Relaxed structures: YOBr on WSe2

In the stack, the two sheets are strained by up to about 3% to share a cell.

The stack (Br20O20Se30W15Y20), relaxed in r2SCAN+rVV10:
105
Lattice="11.9949 0 0 -0.2276 11.9928 0 0 0 26.4799" pbc="T T F"
Se 6.928 0.264 7.012
Se 3.714 1.065 7.012
Se 0.501 1.864 7.012
Se 9.281 2.662 7.012
Se 6.066 3.461 7.009
Se 2.852 4.261 7.007
Se 11.635 5.06 7.006
Se 8.42 5.86 7.004
Se 5.207 6.66 7.004
Se 1.992 7.461 7.006
Se 10.774 8.262 7.007
Se 7.56 9.062 7.007
Se 4.346 9.861 7.009
Se 1.13 10.66 7.01
Se 9.913 11.457 7.011
W 11.991 0.004 8.671
W 8.778 0.802 8.672
W 5.565 1.602 8.672
W 2.351 2.402 8.672
W 11.132 3.201 8.671
W 7.917 4.001 8.667
W 4.703 4.8 8.664
W 1.491 5.601 8.663
W 10.272 6.402 8.661
W 7.059 7.201 8.661
W 3.844 7.997 8.663
W 0.629 8.796 8.667
W 9.409 9.596 8.669
W 6.196 10.396 8.669
W 2.981 11.197 8.669
Se 6.927 0.262 10.33
Se 3.715 1.063 10.333
Se 0.501 1.865 10.335
Se 9.28 2.666 10.333
Se 6.064 3.467 10.329
Se 2.85 4.268 10.324
Se 11.634 5.068 10.318
Se 8.424 5.866 10.314
Se 5.212 6.66 10.317
Se 1.997 7.458 10.324
Se 10.774 8.258 10.328
Se 7.557 9.058 10.328
Se 4.341 9.855 10.325
Se 1.129 10.654 10.326
Se 9.912 11.453 10.328
Br 10.495 0.773 13.889
Br 6.875 1.969 13.888
Br 3.253 3.163 13.892
Br 11.626 4.362 13.9
Br 7.999 5.563 13.902
Br 4.374 6.767 13.896
Br 0.758 7.968 13.889
Br 9.138 9.167 13.886
Br 5.521 10.367 13.89
Br 1.898 11.566 13.892
Y 4.497 0.77 15.546
Y 0.876 1.969 15.546
Y 9.25 3.167 15.547
Y 5.629 4.367 15.547
Y 2.007 5.567 15.547
Y 10.381 6.767 15.548
Y 6.759 7.966 15.547
Y 3.138 9.165 15.547
Y 11.511 10.364 15.546
Y 7.89 11.563 15.546
O 0.31 0.17 16.695
O 6.307 0.17 16.684
O 2.686 1.369 16.684
O 8.684 1.368 16.695
O 5.063 2.568 16.696
O 11.06 2.568 16.684
O 1.442 3.768 16.696
O 7.439 3.767 16.684
O 3.818 4.967 16.683
O 9.815 4.967 16.696
O 0.196 6.167 16.683
O 6.193 6.167 16.696
O 2.572 7.365 16.696
O 8.57 7.366 16.682
O 4.949 8.565 16.683
O 10.946 8.565 16.696
O 1.327 9.764 16.683
O 7.325 9.764 16.696
O 3.704 10.963 16.695
O 9.701 10.963 16.682
Y 10.494 0.769 17.832
Y 6.873 1.969 17.832
Y 3.252 3.168 17.832
Y 11.625 4.367 17.832
Y 8.004 5.567 17.832
Y 4.383 6.766 17.832
Y 0.762 7.965 17.832
Y 9.136 9.165 17.832
Y 5.514 10.364 17.832
Y 1.893 11.563 17.832
Br 4.495 0.768 19.489
Br 0.876 1.97 19.49
Br 9.249 3.168 19.489
Br 5.628 4.368 19.489
Br 2.007 5.567 19.489
Br 10.379 6.764 19.489
Br 6.759 7.966 19.489
Br 3.137 9.165 19.489
Br 11.512 10.364 19.489
Br 7.891 11.563 19.489
